Relaxed structures: Cmcm Pd3S(001) on Pm-3m BaZrO3(110)

4 cells of Pd3S(001) on 3 of BaZrO3(110), with [100] along [1-11]; the film is strained by −1.4% and −4.1% in the plane and +5.6% along its normal. The learned potential PET-MAD placed the film on the substrate, for up to three pairs of terminations. DFT then relaxed up to 6 Å on each side of the interface, with the rest of the substrate held and the rest of the film rigid, and the same atoms of each slab alone.

The interface (21 Ba, 63 O, 48 Pd, 16 S and 21 Zr atoms), relaxed in r2SCAN+rVV10:
169
Lattice="4.1947 5.9322 0 -8.3894 5.9322 0 0 0 46.08" pbc="T T F"
O -6.289 4.788 6.681
O -2.095 4.788 6.681
O 2.1 4.788 6.681
O 0.003 2.798 7.623
O -4.192 8.73 7.623
O 0.003 8.73 7.623
Ba 0.002 0.053 7.676
Zr -2.096 3.191 7.748
Zr 2.099 3.191 7.748
Ba -4.193 5.985 7.676
Ba 0.002 5.985 7.676
Zr -2.096 9.123 7.748
O -6.291 7.266 9.07
O -2.097 7.266 9.07
O 2.098 7.266 9.07
O -2.099 4.259 9.395
O 2.096 4.259 9.395
O -2.099 10.191 9.395
Ba -4.194 2.973 10.725
Ba 0.001 2.973 10.725
O -4.194 5.914 10.678
O 0.001 5.914 10.678
Zr -6.292 5.969 10.679
Zr -2.097 5.969 10.679
Zr 2.097 5.969 10.679
Ba -4.194 8.905 10.725
O -4.194 11.846 10.678
O -2.097 1.483 12.177
O -6.292 4.449 12.177
O -2.097 4.449 12.177
O 2.097 4.449 12.177
O -6.292 7.415 12.177
O -2.097 7.415 12.177
Ba 0 0 13.66
O -4.195 2.966 13.66
Zr -2.097 2.966 13.66
O 0 2.966 13.66
Zr 2.097 2.966 13.66
Ba -4.195 5.932 13.66
Ba 0 5.932 13.66
O -4.195 8.898 13.66
Zr -2.097 8.898 13.66
O -2.097 1.483 15.143
O -6.292 4.449 15.143
O -2.097 4.449 15.143
O 2.097 4.449 15.143
O -6.292 7.415 15.143
O -2.097 7.415 15.143
O 0 0 16.627
Ba -4.195 2.966 16.627
Ba 0 2.966 16.627
Zr -6.292 5.932 16.627
O -4.195 5.932 16.627
Zr -2.097 5.932 16.627
O 0 5.932 16.627
Zr 2.097 5.932 16.627
Ba -4.195 8.898 16.627
O -2.097 1.483 18.11
O -6.292 4.449 18.11
O -2.097 4.449 18.11
O 2.097 4.449 18.11
O -6.292 7.415 18.11
O -2.097 7.415 18.11
Ba 0 0 19.593
O -4.195 2.966 19.593
Zr -2.097 2.966 19.593
O 0 2.966 19.593
Zr 2.097 2.966 19.593
Ba -4.195 5.932 19.593
Ba 0 5.932 19.593
O -4.195 8.898 19.593
Zr -2.097 8.898 19.593
O -2.097 1.483 21.076
O -6.292 4.449 21.076
O -2.097 4.449 21.076
O 2.097 4.449 21.076
O -6.292 7.415 21.076
O -2.097 7.415 21.076
O -0.004 0.02 22.534
Ba -4.199 2.975 22.533
Ba 0.012 2.978 22.539
O -4.194 5.92 22.545
O -0.009 5.923 22.549
Zr 2.076 5.943 22.546
Ba -4.211 8.892 22.538
Zr -2.102 5.945 22.575
Zr -6.279 5.969 22.555
O -2.098 4.283 23.877
O 2.139 4.288 23.902
O -2.153 10.246 23.886
O -6.269 7.309 24.152
O -2.123 7.284 24.207
O 2.072 7.255 24.154
Ba 4.17 5.939 25.34
O 0.012 2.891 25.42
Zr -2.093 3.04 25.443
O -0.036 8.793 25.416
Zr -2.114 9.049 25.449
Zr 2.095 3.127 25.531
O -4.196 8.78 25.518
Ba -0.048 5.947 25.689
Ba -4.177 5.988 25.672
O -2.132 4.632 26.619
O -6.307 4.838 26.623
O 2.137 4.802 26.628
Pd -6.987 6.508 27.958
Pd 2.499 6.832 28.027
Pd -2.985 3.401 28.212
Pd -1.74 9.374 28.238
Pd 2.121 3.761 28.77
S 0.321 2.301 28.872
S 0.339 6.621 28.94
S -3.932 9.565 28.973
S -3.787 5.351 29.126
Pd -2.008 6.798 29.102
Pd -4.679 7.452 29.063
Pd -0.524 4.487 29.176
Pd -4.343 11.463 30.082
Pd -1.443 2.212 30.348
Pd -5.723 5.195 30.313
Pd -0.14 8.426 30.282
Pd -6.882 7.698 30.823
Pd 1.4 5.777 30.855
Pd -2.9 8.762 30.886
Pd -2.686 4.632 30.991
S -1.445 3.563 32.633
S 2.716 5.045 32.604
S -5.687 6.565 32.56
S -1.466 8.022 32.576
Pd -3.313 11.031 32.627
Pd 0.818 3.659 32.708
Pd -0.772 5.848 32.656
Pd -3.388 6.631 32.749
Pd -4.992 8.803 32.685
Pd -0.72 1.311 32.776
Pd -4.937 4.297 32.761
Pd 0.903 8.067 32.765
Pd -2.717 4.456 34.322
Pd 1.478 5.939 34.322
Pd -6.912 7.422 34.322
Pd -2.717 8.905 34.322
Pd -2.089 2.313 36.007
S 0.199 2.392 35.98
Pd 2.105 3.797 36.007
Pd -0.489 4.575 36.007
Pd -6.284 5.28 36.007
S -3.996 5.358 35.98
Pd 3.706 6.058 36.007
Pd -2.089 6.763 36.007
S 0.199 6.841 35.98
Pd -4.684 7.541 36.007
Pd -0.489 9.024 36.007
S -3.996 9.807 35.98
Pd -2.747 4.478 37.673
Pd 1.448 5.961 37.673
Pd -6.941 7.444 37.673
Pd -2.747 8.927 37.673
Pd -0.845 1.435 39.2
Pd 0.758 3.702 39.2
Pd -5.04 4.402 39.2
Pd -0.845 5.885 39.2
Pd -3.437 6.668 39.2
Pd 0.758 8.151 39.2
Pd -5.04 8.851 39.2
Pd -3.437 11.117 39.2
S -1.529 3.619 39.436
S 2.666 5.102 39.436
S -5.723 6.585 39.436
S -1.529 8.068 39.436

The strained slab of Cmcm Pd3S(001) alone (48 Pd and 16 S atoms), relaxed in r2SCAN+rVV10:
64
Lattice="4.1947 5.9322 0 -8.3894 5.9322 0 0 0 25.6" pbc="T T F"
Pd -3.013 3.227 7.205
Pd -7.208 6.192 7.205
Pd 2.56 6.66 7.205
Pd -1.636 9.624 7.205
S 0.38 2.362 7.745
S -3.815 5.328 7.746
S 0.311 6.714 7.746
S -3.884 9.68 7.746
Pd 2.169 3.864 7.883
Pd -0.508 4.526 7.884
Pd -2.026 6.83 7.884
Pd -4.703 7.492 7.884
Pd -1.356 2.287 9.326
Pd -5.551 5.253 9.326
Pd -0.198 8.375 9.326
Pd -4.393 11.341 9.326
Pd -2.684 4.702 9.725
Pd 1.278 5.855 9.725
Pd -6.879 7.668 9.724
Pd -2.917 8.821 9.725
S -1.427 3.579 11.402
S 2.754 5.043 11.402
S -5.622 6.545 11.402
S -1.441 8.009 11.402
Pd 0.846 3.646 11.571
Pd -0.747 5.843 11.57
Pd -3.349 6.613 11.572
Pd -4.942 8.809 11.571
Pd -0.631 1.276 11.715
Pd -4.825 4.242 11.715
Pd 0.995 8.025 11.715
Pd -3.199 10.991 11.714
Pd -2.611 4.4 13.213
Pd 1.584 5.883 13.213
Pd -6.806 7.366 13.213
Pd -2.611 8.849 13.213
Pd -1.983 2.258 14.898
S 0.305 2.336 14.87
Pd 2.212 3.741 14.898
Pd -0.383 4.519 14.898
Pd -6.178 5.224 14.898
S -3.89 5.302 14.87
Pd 3.812 6.002 14.898
Pd -1.983 6.707 14.898
S 0.305 6.785 14.87
Pd -4.578 7.486 14.898
Pd -0.383 8.969 14.898
S -3.89 9.751 14.87
Pd -2.64 4.422 16.564
Pd 1.554 5.905 16.564
Pd -6.835 7.388 16.564
Pd -2.64 8.872 16.564
Pd -0.739 1.38 18.091
Pd 0.864 3.646 18.091
Pd -4.934 4.346 18.091
Pd -0.739 5.829 18.091
Pd -3.33 6.612 18.091
Pd 0.864 8.095 18.091
Pd -4.934 8.795 18.091
Pd -3.33 11.062 18.091
S -1.422 3.563 18.327
S 2.772 5.046 18.327
S -5.617 6.529 18.327
S -1.422 8.012 18.327

The interface (21 Ba, 63 O, 48 Pd, 16 S and 21 Zr atoms), relaxed in r2SCAN+rVV10:
169
Lattice="4.1947 5.9322 0 -8.3894 5.9322 0 0 0 48" pbc="T T F"
O -6.289 4.788 7.203
O -2.095 4.788 7.203
O 2.1 4.788 7.203
O 0.003 2.798 8.145
O -4.192 8.73 8.145
O 0.003 8.73 8.145
Ba 0.002 0.053 8.197
Ba -4.193 5.985 8.197
Ba 0.002 5.985 8.197
Zr -2.096 3.191 8.269
Zr 2.099 3.191 8.269
Zr -2.096 9.123 8.269
O -6.291 7.266 9.591
O -2.097 7.266 9.591
O 2.098 7.266 9.591
O -2.099 4.259 9.917
O 2.096 4.259 9.917
O -2.099 10.191 9.917
Ba -4.194 2.973 11.247
Ba 0.001 2.973 11.247
O -4.194 5.914 11.199
O 0.001 5.914 11.199
Zr -6.292 5.969 11.201
Zr -2.097 5.969 11.201
Zr 2.097 5.969 11.201
Ba -4.194 8.905 11.247
O -4.194 11.846 11.199
O -2.097 1.483 12.699
O -6.292 4.449 12.699
O -2.097 4.449 12.699
O 2.097 4.449 12.699
O -6.292 7.415 12.699
O -2.097 7.415 12.699
Ba 0 0 14.182
O -4.195 2.966 14.182
Zr -2.097 2.966 14.182
O 0 2.966 14.182
Zr 2.097 2.966 14.182
Ba -4.195 5.932 14.182
Ba 0 5.932 14.182
O -4.195 8.898 14.182
Zr -2.097 8.898 14.182
O -2.097 1.483 15.665
O -6.292 4.449 15.665
O -2.097 4.449 15.665
O 2.097 4.449 15.665
O -6.292 7.415 15.665
O -2.097 7.415 15.665
O 0 0 17.148
Ba -4.195 2.966 17.148
Ba 0 2.966 17.148
Zr -6.292 5.932 17.148
O -4.195 5.932 17.148
Zr -2.097 5.932 17.148
O 0 5.932 17.148
Zr 2.097 5.932 17.148
Ba -4.195 8.898 17.148
O -2.097 1.483 18.631
O -6.292 4.449 18.631
O -2.097 4.449 18.631
O 2.097 4.449 18.631
O -6.292 7.415 18.631
O -2.097 7.415 18.631
Ba 0 0 20.114
O -4.195 2.966 20.114
Zr -2.097 2.966 20.114
O 0 2.966 20.114
Zr 2.097 2.966 20.114
Ba -4.195 5.932 20.114
Ba 0 5.932 20.114
O -4.195 8.898 20.114
Zr -2.097 8.898 20.114
O -2.097 1.483 21.597
O -6.292 4.449 21.597
O -2.097 4.449 21.597
O 2.097 4.449 21.597
O -6.292 7.415 21.597
O -2.097 7.415 21.597
Ba -0.013 2.978 23.039
Ba -4.198 2.973 23.062
O -4.196 5.93 23.06
O -0.004 5.927 23.062
O 4.192 5.928 23.072
Zr -6.282 5.95 23.083
Zr -2.105 5.953 23.103
Zr 2.085 5.958 23.07
Ba -4.189 8.896 23.051
O -2.091 4.248 24.365
O 2.081 4.274 24.389
O -2.099 10.205 24.401
O -6.293 7.237 24.719
O -2.092 7.231 24.74
O 2.08 7.254 24.699
O -4.199 8.752 25.906
Ba -0.022 0.034 25.977
O -0.002 2.846 25.973
Zr -2.1 3.117 25.984
Zr 2.095 3.095 25.956
O -0.011 8.812 25.963
Zr -2.114 9.042 25.999
Ba 0.01 5.983 26.115
Ba -4.225 5.969 26.247
O -6.414 4.736 27.137
O 2.192 4.65 27.147
O -2.074 4.768 27.055
S 0.234 0.912 29.033
Pd -3.287 10.439 29.046
S -4.07 3.749 29.131
Pd -1.722 3.859 29.099
Pd 2.537 5.466 29.086
S -4.039 8.183 29.056
Pd 0.829 7.527 29.184
Pd -1.753 8.244 29.197
S 0.186 5.265 29.274
Pd 0.903 3.116 29.498
Pd -3.373 6.02 29.626
Pd -5.914 6.86 29.553
Pd -1.103 1.662 30.786
Pd -5.062 9.269 30.816
Pd -5.284 4.564 30.904
Pd -1 6.214 30.934
Pd 1.248 1.879 32.317
Pd -4.592 6.989 32.444
S -2.263 2.627 32.5
Pd -0.379 4.005 32.482
S 1.948 4.106 32.503
Pd -2.964 4.826 32.464
Pd 3.823 5.527 32.5
S -6.481 5.597 32.535
Pd 1.259 6.301 32.533
S -2.301 7.087 32.581
Pd -0.369 8.449 32.593
Pd -2.957 9.271 32.596
Pd -0.979 1.713 34.171
Pd -5.174 4.679 34.171
Pd -0.979 6.162 34.171
Pd -5.174 9.128 34.171
S 0.298 0.809 35.833
Pd 0.979 3.076 35.84
S -3.896 3.775 35.833
Pd -1.613 3.859 35.84
S 0.298 5.258 35.833
Pd 2.582 5.342 35.84
Pd -3.216 6.042 35.84
Pd -5.807 6.825 35.84
Pd 0.979 7.525 35.84
S -3.896 8.224 35.833
Pd -1.613 8.308 35.84
Pd -3.216 10.491 35.84
Pd -0.974 1.707 37.503
Pd -5.169 4.674 37.503
Pd -0.974 6.157 37.503
Pd -5.169 9.123 37.503
Pd -0.32 3.99 39.143
Pd -2.908 4.78 39.146
Pd 1.286 6.263 39.146
Pd -4.514 6.956 39.143
Pd -7.103 7.746 39.146
Pd -0.319 8.439 39.143
Pd -2.908 9.229 39.146
Pd -4.514 11.405 39.143
S -2.244 2.608 39.201
S 1.951 4.091 39.201
S -6.439 5.574 39.201
S -2.244 7.057 39.201
Pd -0.944 1.684 40.729
Pd -5.138 4.65 40.729
Pd -0.944 6.133 40.729
Pd -5.138 9.099 40.729

The strained slab of Cmcm Pd3S(001) alone (48 Pd and 16 S atoms), relaxed in r2SCAN+rVV10:
64
Lattice="4.1947 5.9322 0 -8.3894 5.9322 0 0 0 25.6" pbc="T T F"
S 0.058 0.949 6.914
S -4.136 3.915 6.914
S 0.058 5.398 6.914
S -4.136 8.364 6.914
Pd 0.719 3.224 7.34
Pd -1.866 4.017 7.339
Pd 2.329 5.501 7.34
Pd -3.476 6.19 7.34
Pd -6.061 6.983 7.339
Pd 0.719 7.673 7.342
Pd -1.866 8.466 7.34
Pd -3.476 10.639 7.341
Pd -1.123 1.785 8.764
Pd -5.318 4.751 8.764
Pd -1.124 6.233 8.764
Pd -5.318 9.2 8.764
Pd 1.153 1.887 10.36
Pd -0.461 4.053 10.358
Pd -3.041 4.853 10.36
Pd 3.734 5.536 10.357
Pd 1.153 6.336 10.359
Pd -4.655 7.019 10.357
Pd -0.461 8.502 10.357
Pd -3.041 9.302 10.36
S -2.356 2.656 10.469
S 1.839 4.139 10.469
S -6.55 5.622 10.469
S -2.356 7.106 10.469
Pd -1.047 1.729 12.079
Pd -5.241 4.695 12.079
Pd -1.047 6.178 12.079
Pd -5.241 9.144 12.079
S 0.231 0.825 13.742
Pd 0.912 3.092 13.748
S -3.964 3.792 13.742
Pd -1.68 3.875 13.749
S 0.231 5.275 13.742
Pd 2.515 5.358 13.749
Pd -3.283 6.058 13.748
Pd -5.875 6.841 13.749
Pd 0.912 7.541 13.748
S -3.964 8.241 13.742
Pd -1.68 8.324 13.749
Pd -3.283 10.507 13.748
Pd -1.041 1.724 15.411
Pd -5.236 4.69 15.411
Pd -1.041 6.173 15.411
Pd -5.236 9.139 15.411
Pd 1.219 1.83 17.054
S -2.311 2.624 17.109
Pd -0.387 4.006 17.051
S 1.884 4.108 17.109
Pd -2.975 4.796 17.054
Pd 3.808 5.489 17.051
S -6.506 5.59 17.109
Pd 1.219 6.28 17.054
Pd -4.581 6.972 17.051
S -2.311 7.074 17.109
Pd -0.387 8.455 17.051
Pd -2.975 9.246 17.054
Pd -1.011 1.7 18.637
Pd -5.205 4.666 18.637
Pd -1.011 6.149 18.637
Pd -5.205 9.115 18.637
